Relaxed structures from a DFT study of the aqueous equilibrium [Sc(OH)3(H2O)3] ⇌ [Sc(OH)4(H2O)2]⁻ + H⁺

They can include metastable forms and fragments. Learned potentials proposed many of the starting structures.

A dissolved species (9 H, 6 O and 1 Sc atoms, singlet), relaxed in B3LYP-D4 in a continuum of water:
16
pbc="F F F"
Sc -0.348 -0.591 -0.02
O -2.121 -0.853 0.865
O -1.008 1.551 -0.567
O -0.693 -1.167 -1.903
O 1.639 0.334 -0.792
O 0.608 -2.202 0.676
O 0.367 0.558 1.848
H 2.036 -0.108 -1.559
H 1.159 0.223 2.298
H 1.526 -2.392 0.442
H -0.319 2.195 -0.797
H -1.154 -0.59 -2.528
H -2.934 -0.94 0.349
H 0.482 1.521 1.799
H -1.603 2.012 0.045
H 2.362 0.449 -0.156

A dissolved species (7 H, 5 O and 1 Sc atoms, singlet), relaxed in B3LYP-D4 in a continuum of water:
13
pbc="F F F"
Sc 0.103 0.071 0.005
O 0.459 -0.261 -1.906
O -2 0.81 -0.318
O 2.075 -0.736 0.724
O 0.651 1.895 0.528
O -0.692 -1.339 1.155
H 0.201 -1.053 -2.397
H -2.661 0.162 -0.611
H -2.115 1.582 -0.896
H 2.231 -1.691 0.649
H 2.882 -0.311 0.391
H 0.508 2.322 1.384
H -1.642 -1.451 1.291

A dissolved species (9 H, 6 O and 1 Sc atoms, singlet), relaxed in B3LYP-D4 in a continuum of water:
16
pbc="F F F"
Sc 0.604 -0.041 -0.456
O 2.394 0.348 0.346
O 0.653 1.174 -2.044
O 0.986 -1.794 -1.339
O -1.643 -0.44 -0.81
O 0.054 -1.134 1.501
O -0.324 1.699 0.747
H 2.565 1.175 0.818
H -0.079 1.195 -2.676
H -0.877 -1.209 1.764
H -2.293 0.01 -0.247
H -0.817 2.364 0.242
H 1.041 -2.611 -0.824
H 0.534 -0.872 2.303
H -0.87 1.503 1.525
H -1.929 -1.366 -0.85

A dissolved species (7 H, 5 O and 1 Sc atoms, singlet), relaxed in B3LYP-D4 in a continuum of water:
13
pbc="F F F"
Sc 0.039 0.03 -0.148
O -1.046 -0.543 1.413
O -1.649 1.48 -0.493
O 1.581 -1.548 0.277
O -0.217 -0.692 -1.971
O 1.44 1.416 -0.017
H 1.647 1.928 0.777
H -1.025 -1.117 -2.29
H 1.29 -2.474 0.298
H -0.699 -1.161 2.071
H -1.935 2.019 0.263
H 2.144 -1.433 1.06
H -1.57 2.095 -1.24

A dissolved species with 12 outer waters (33 H, 18 O and 1 Sc atoms, singlet), relaxed in B3LYP-D4 in a continuum of water:
52
pbc="F F F"
Sc 0.475 -0.528 -0.514
O 2.088 -0.449 0.75
O 1.128 0.685 -1.998
O 0.905 -2.282 -1.407
O -1.625 -0.736 -1.411
O -0.668 -1.659 1.16
O -0.274 1.281 0.492
H 2.899 -0.938 0.501
H 1.632 0.277 -2.717
H -1.47 -1.171 1.493
H -2.333 -0.174 -1.002
H -0.871 1.956 0.091
H 0.246 -2.983 -1.503
H -0.084 -1.734 1.947
H -0.422 1.269 1.47
H -1.914 -1.669 -1.264
O 1.415 3.11 3.366
H 1.979 2.735 2.639
H 1.114 3.97 3.033
O -2.748 -0.234 2.147
H -2.158 0.404 2.596
H -3.077 0.235 1.347
O 2.963 1.961 1.434
H 2.618 1.057 1.157
H 2.965 2.488 0.621
O -2.055 0.069 -4.046
H -3.016 0.126 -4.156
H -1.925 -0.299 -3.142
O 3.313 -2.78 -2.306
H 2.361 -2.652 -1.997
H 3.416 -3.733 -2.442
O -0.484 1.134 3.216
H 0.099 0.347 3.32
H 0.117 1.905 3.365
O -2.009 -3.338 -0.618
H -2.882 -3.625 -0.309
H -1.549 -2.999 0.181
O -1.904 2.973 -0.876
H -1.966 3.93 -0.741
H -1.462 2.826 -1.764
O -3.492 0.883 -0.283
H -3.08 1.755 -0.503
H -4.389 0.901 -0.649
O -0.638 2.325 -3.116
H 0.07 1.743 -2.704
H -1.221 1.673 -3.562
O 4.478 -1.802 -0.041
H 4.683 -2.54 0.551
H 4.125 -2.225 -0.865
O 1.168 -1.089 3.105
H 1.797 -1.523 3.698
H 1.664 -0.857 2.254

A dissolved species with 12 outer waters (33 H, 18 O and 1 Sc atoms, singlet), relaxed in B3LYP-D4 in a continuum of water:
52
pbc="F F F"
Sc 0.571 -0.356 -0.536
O 2.541 -0.278 -0.113
O 0.721 0.658 -2.317
O 0.432 -2.263 -1.216
O -1.715 -0.286 -0.678
O 0.223 -1.18 1.539
O 0.196 1.611 0.416
H 3.051 -1.099 -0.089
H -0.064 0.627 -2.888
H -0.678 -1.543 1.747
H -2.185 0.132 0.087
H 0.473 2.402 -0.089
H 0.97 -2.891 -0.707
H 0.522 -0.641 2.313
H -0.225 1.88 1.265
H -2.036 -1.222 -0.699
O 2.964 3.763 0.62
H 2.418 3.565 -0.175
H 2.447 4.416 1.116
O -0.951 1.952 2.854
H -0.202 1.461 3.278
H -1.028 2.8 3.316
O -3.087 -2.547 -3.443
H -2.807 -1.603 -3.502
H -4.052 -2.528 -3.53
O -2.108 0.065 -3.376
H -2.715 0.771 -3.644
H -2.075 0.105 -2.392
O 1.192 0.461 3.484
H 1.526 0.133 4.331
H 1.981 0.821 2.98
O 3.201 1.28 1.938
H 2.994 0.676 1.163
H 3.107 2.183 1.562
O -2.1 -2.974 -0.855
H -2.525 -2.949 -1.743
H -1.121 -2.839 -1.032
O -2.94 0.54 1.606
H -3.789 1.005 1.627
H -2.308 1.089 2.13
O 1.367 3.121 -1.58
H 1.128 2.226 -1.975
H 0.891 3.786 -2.099
O -2.285 -2.178 1.899
H -2.696 -1.288 1.854
H -2.382 -2.541 0.994
O 1.85 -3.468 1.265
H 1.337 -4.219 1.6
H 1.284 -2.684 1.437
O 2.975 0.036 -3.642
H 3.582 -0.241 -2.94
H 2.129 0.255 -3.161

A dissolved species with 12 outer waters (33 H, 18 O and 1 Sc atoms, singlet), relaxed in B3LYP-D4 in a continuum of water:
52
pbc="F F F"
Sc 0.295 -0.325 -0.968
O 2.249 0.043 -0.713
O 0.133 0.781 -2.683
O 0.363 -2.213 -1.729
O -1.97 -0.703 -0.904
O 0.271 -1.186 1.107
O -0.392 1.538 0.06
H 2.849 -0.655 -0.387
H -0.671 0.653 -3.207
H -0.507 -1.72 1.405
H -2.43 -0.356 -0.1
H -0.214 2.381 -0.401
H 1.202 -2.693 -1.703
H 0.563 -0.631 1.867
H -0.714 1.716 0.974
H -2.11 -1.681 -0.877
O -1.981 -2.64 1.723
H -2.073 -3.019 0.823
H -2.529 -1.827 1.709
O 5.098 0.444 1.853
H 4.311 1.023 1.69
H 5.161 0.367 2.817
O -2.778 -0.54 -3.538
H -3.548 0.03 -3.688
H -2.571 -0.447 -2.579
O -1.863 -3.44 -1.004
H -2.406 -3.515 -1.822
H -0.961 -3.125 -1.314
O 2.149 4.17 0.071
H 1.602 4.74 0.632
H 1.55 3.881 -0.657
O -3.094 -0.062 1.493
H -4.004 0.249 1.608
H -2.52 0.577 1.979
O -3.289 -3.276 -3.409
H -4.244 -3.421 -3.332
H -3.187 -2.299 -3.518
O 1.164 0.567 3.022
H 1.655 0.313 3.818
H 1.802 1.065 2.436
O 2.78 1.728 1.236
H 2.587 2.638 0.912
H 2.552 1.123 0.459
O 0.464 3.271 -1.933
H -0.15 3.861 -2.394
H 0.331 2.348 -2.329
O -1.265 1.65 2.633
H -1.446 2.47 3.116
H -0.404 1.299 2.975
O 4.113 -1.79 0.536
H 3.583 -2.307 1.162
H 4.492 -1.054 1.075

A dissolved species (6 H, 5 O and 1 Sc atoms, charge -1, singlet), relaxed in B3LYP-D4 in a continuum of water:
12
pbc="F F F"
Sc -0.344 -0.087 -0.039
O 1.958 0.419 0.084
O 0.224 -1.195 -1.629
O -0.554 1.91 -0.278
O 0.063 -0.774 1.82
O -2.311 -0.51 -0.131
H 2.337 0.864 -0.691
H -2.633 -1.422 -0.121
H -1.443 2.265 -0.415
H -0.677 -1.084 2.359
H 1.162 -1.357 -1.799
H 2.217 0.969 0.841

A dissolved species (4 H, 4 O and 1 Sc atoms, charge -1, singlet), relaxed in B3LYP-D4 in a continuum of water:
9
pbc="F F F"
Sc -0.002 0.001 -0.001
O -1.471 -1.073 0.8
O 1.762 -0.913 0.095
O -0.035 1.695 1.04
O -0.264 0.3 -1.949
H -1.752 -1.954 0.519
H 2.179 -1.254 0.898
H 0.588 2.43 0.956
H -1.005 0.767 -2.357

A dissolved species (8 H, 6 O and 1 Sc atoms, charge -1, singlet), relaxed in B3LYP-D4 in a continuum of water:
15
pbc="F F F"
Sc 0.141 -0.084 -0.016
O -1.035 -2.038 0.174
O 0.649 -0.369 -1.994
O 1.764 -1.22 0.552
O 1.326 1.863 -0.194
O -1.668 0.752 -0.582
O -0.153 0.476 1.958
H 0.106 0.021 -2.692
H -0.52 -2.85 0.041
H 1.933 -1.385 1.49
H 1.109 2.562 0.443
H -0.886 1.071 2.165
H -2.282 1.037 0.108
H -1.82 -2.13 -0.389
H 1.338 2.293 -1.064

A dissolved species (6 H, 5 O and 1 Sc atoms, charge -1, singlet), relaxed in B3LYP-D4 in a continuum of water:
12
pbc="F F F"
Sc -0.32 -0.159 -0.141
O 1.961 0.47 0.02
O 0.193 -1.042 -1.878
O -0.546 1.852 -0.126
O 0.172 -1.058 1.606
O -2.248 -0.72 -0.259
H 2.116 1.427 -0.035
H -2.892 -0.524 0.434
H -1.432 2.208 -0.283
H -0.481 -1.644 2.013
H 1.102 -1.005 -2.204
H 2.375 0.195 0.853

A dissolved species (6 H, 5 O and 1 Sc atoms, charge -1, singlet), relaxed in B3LYP-D4 in a continuum of water:
12
pbc="F F F"
Sc -0.194 0.168 0.421
O 1.545 -0.419 1.262
O -0.95 1.116 2.03
O -1.727 -1.132 0.195
O -0.109 1.774 -0.803
O 0.594 -1.087 -1.421
H 0.259 1.669 -1.691
H 1.425 -0.786 -1.821
H 2.171 -0.969 0.771
H -0.481 1.847 2.454
H -2.502 -1.026 0.764
H -0.031 -1.156 -2.16

A dissolved species (8 H, 6 O and 1 Sc atoms, charge -1, singlet), relaxed in B3LYP-D4 in a continuum of water:
15
pbc="F F F"
Sc 0.532 0.424 0.237
O -1.2 1.584 0.256
O -0.9 -1.339 1.115
O -0.695 0.081 -1.828
O 1.255 0.697 2.082
O 1.372 -1.436 -0.187
O 1.767 1.677 -0.717
H -1.848 1.449 0.96
H -1.737 -1.461 0.643
H -0.236 -1.887 0.633
H -1.104 -0.793 -1.922
H -1.353 0.636 -1.348
H 0.852 0.306 2.868
H 1.497 -1.692 -1.111
H 1.796 1.756 -1.68

A dissolved species with 12 outer waters (30 H, 17 O and 1 Sc atoms, charge -1, singlet), relaxed in B3LYP-D4 in a continuum of water:
48
pbc="F F F"
Sc -0.257 -0.728 0.474
O 1.966 -0.937 0.728
O 0.034 -1.521 -1.375
O -0.104 1.272 0.732
O -0.274 -1.739 2.244
O -2.3 -0.816 0.192
H 2.542 -0.403 0.129
H -2.54 -1.584 -0.357
H -0.896 1.847 0.728
H -1.157 -1.775 2.65
H 0.915 -1.777 -1.711
H 2.237 -0.774 1.658
O 1.069 2.057 -1.54
H 0.469 1.592 -2.176
H 0.663 1.826 -0.654
O 2.67 -1.955 -2.49
H 3.165 -2.636 -2.011
H 2.969 -1.104 -2.094
O -2.984 1.152 -1.416
H -3.894 1.022 -1.723
H -2.784 0.378 -0.797
O 0.917 4.783 -1.834
H 1.719 5.042 -2.312
H 0.984 3.8 -1.746
O 1.882 -0.632 3.496
H 1.718 0.334 3.392
H 1.032 -1.051 3.201
O -0.722 0.527 -2.994
H -0.447 -0.264 -2.455
H -1.565 0.804 -2.574
O 3.209 0.459 -1.237
H 2.484 1.122 -1.411
H 4.04 0.955 -1.2
O 0.888 -4.153 2.121
H 0.452 -3.257 2.183
H 1.648 -4.096 2.718
O 1.308 2.028 2.858
H 2.098 2.485 2.533
H 0.794 1.776 2.034
O -2.135 -2.968 -1.928
H -1.281 -2.465 -1.798
H -2.529 -2.587 -2.727
O -2.35 3.023 0.471
H -2.7 2.426 -0.234
H -2.986 2.949 1.198
O -3.23 -1.268 2.676
H -3.779 -2.065 2.647
H -2.961 -1.104 1.728

A dissolved species with 12 outer waters (30 H, 17 O and 1 Sc atoms, charge -1, singlet), relaxed in B3LYP-D4 in a continuum of water:
48
pbc="F F F"
Sc 0.074 -0.245 -0.322
O 2.305 0.297 -0.384
O 0.262 -1.112 -2.12
O -0.126 1.809 -0.264
O 0.596 -1.409 1.255
O -1.945 -0.537 -0.182
H 2.426 1.199 -0.77
H -2.383 0.038 0.475
H -0.978 2.174 -0.564
H -0.049 -2.07 1.581
H 1.12 -1.508 -2.339
H 2.813 0.287 0.472
O 3.002 -2.595 1.201
H 2.081 -2.205 1.224
H 3.238 -2.554 0.253
O 3.642 0.04 1.954
H 2.861 0.218 2.533
H 3.602 -0.933 1.807
O -2.825 -3 0.01
H -3.777 -2.968 0.189
H -2.537 -2.036 -0.081
O 2.022 2.831 -1.364
H 2.389 3.524 -0.796
H 1.139 2.58 -0.949
O 1.221 0.252 3.276
H 0.943 -0.403 2.576
H 0.708 1.057 3.044
O -3.112 0.439 -2.406
H -2.401 0.39 -3.086
H -2.702 0.004 -1.606
O -0.412 2.322 2.321
H -0.244 3.259 2.502
H -0.233 2.194 1.339
O -3.076 1.605 1.561
H -2.217 1.868 1.956
H -3.086 2.077 0.7
O 3.267 -1.98 -1.62
H 4.119 -1.857 -2.063
H 3.019 -1.088 -1.283
O -1.249 -3.4 2.197
H -1.867 -3.353 1.424
H -0.824 -4.267 2.125
O -0.924 0.152 -4.12
H -0.414 -0.322 -3.396
H -0.46 0.993 -4.247
O -2.806 2.729 -0.999
H -2.997 1.981 -1.627
H -3.206 3.521 -1.387

A dissolved species with 12 outer waters (32 H, 18 O and 1 Sc atoms, charge -1, singlet), relaxed in B3LYP-D4 in a continuum of water:
51
pbc="F F F"
Sc 0.088 -0.422 0.096
O -1.373 0.985 0.694
O -1.174 -1.877 1.306
O -1.502 -0.829 -1.588
O 1.334 -0.227 1.678
O 1.107 -1.978 -0.76
O 0.992 0.998 -1.13
H -2.289 0.677 0.73
H -2.079 -1.993 0.937
H -0.827 -2.786 1.497
H -1.109 -1.413 -2.282
H -1.732 0.001 -2.081
H 1.522 0.67 2.014
H 0.875 -2.281 -1.65
H 0.573 1.872 -1.075
O -1.214 3.038 -0.995
H -1.378 3.843 -0.461
H -1.323 2.281 -0.348
O 3.603 1.044 -0.548
H 2.626 1.049 -0.762
H 3.657 0.541 0.278
O -1.539 5.043 0.989
H -2.458 5.31 1.137
H -1.384 4.297 1.621
O 3.173 -1.838 2.593
H 2.942 -2.043 3.511
H 2.454 -1.198 2.274
O 2.257 -3.761 0.794
H 1.848 -3.109 0.143
H 2.662 -3.175 1.474
O -0.052 -2.092 -3.551
H 0.308 -1.193 -3.76
H -0.491 -2.397 -4.358
O -3.554 -1.828 -0.088
H -3.899 -2.664 -0.434
H -2.929 -1.497 -0.778
O 0.752 0.497 -3.678
H 1.502 0.868 -4.165
H 0.921 0.691 -2.694
O 1.771 2.487 2.616
H 2.067 2.521 3.537
H 0.798 2.659 2.654
O -1.856 1.421 -3.128
H -1.694 2.129 -2.463
H -0.97 1.24 -3.51
O -0.947 2.819 2.487
H -1.433 2.616 3.301
H -1.154 2.064 1.837
O -0.162 -4.344 1.819
H -0.083 -4.514 2.769
H 0.773 -4.205 1.497

A dissolved species with 12 outer waters (32 H, 18 O and 1 Sc atoms, charge -1, singlet), relaxed in B3LYP-D4 in a continuum of water:
51
pbc="F F F"
Sc -0.283 -0.246 -0.102
O -1.262 1.333 0.899
O -2.051 -1.518 0.635
O -1.764 0.354 -1.842
O 0.83 -0.836 1.461
O -0.065 -1.946 -1.323
O 1.168 0.881 -1.009
H -0.698 1.898 1.458
H -2.68 -0.996 1.19
H -2.56 -1.902 -0.103
H -2.322 -0.42 -2.07
H -2.36 1.102 -1.583
H 0.634 -1.698 1.875
H 0.513 -1.837 -2.102
H 1.076 1.021 -1.964
O 0.248 -3.502 2.499
H 0.244 -3.823 1.56
H -0.687 -3.464 2.75
O 3.801 0.43 -0.372
H 3.713 0.28 0.596
H 2.864 0.566 -0.662
O 3.233 -0.109 2.314
H 2.313 -0.386 2.022
H 3.086 0.671 2.893
O 2.641 2.106 3.97
H 3.329 2.788 3.967
H 1.897 2.495 3.445
O 1.764 3.244 0
H 1.537 2.346 -0.399
H 2.729 3.238 0.088
O -2.909 2.527 -0.727
H -2.288 2.165 -0.014
H -3.801 2.443 -0.359
O 0.374 -4.227 -0.125
H -0.336 -4.819 -0.413
H 0.207 -3.354 -0.613
O 0.591 3.03 2.403
H 0.214 3.886 2.658
H 1.042 3.188 1.527
O 0.039 0.889 -3.841
H -0.357 1.205 -4.666
H -0.712 0.735 -3.218
O 1.525 -1.424 -3.702
H 0.996 -0.607 -3.863
H 1.288 -2.023 -4.425
O -3.283 0.316 2.214
H -4.092 0.723 1.871
H -2.523 0.811 1.766
O -2.558 -2.284 -2.02
H -2.748 -2.968 -2.678
H -1.558 -2.287 -1.867
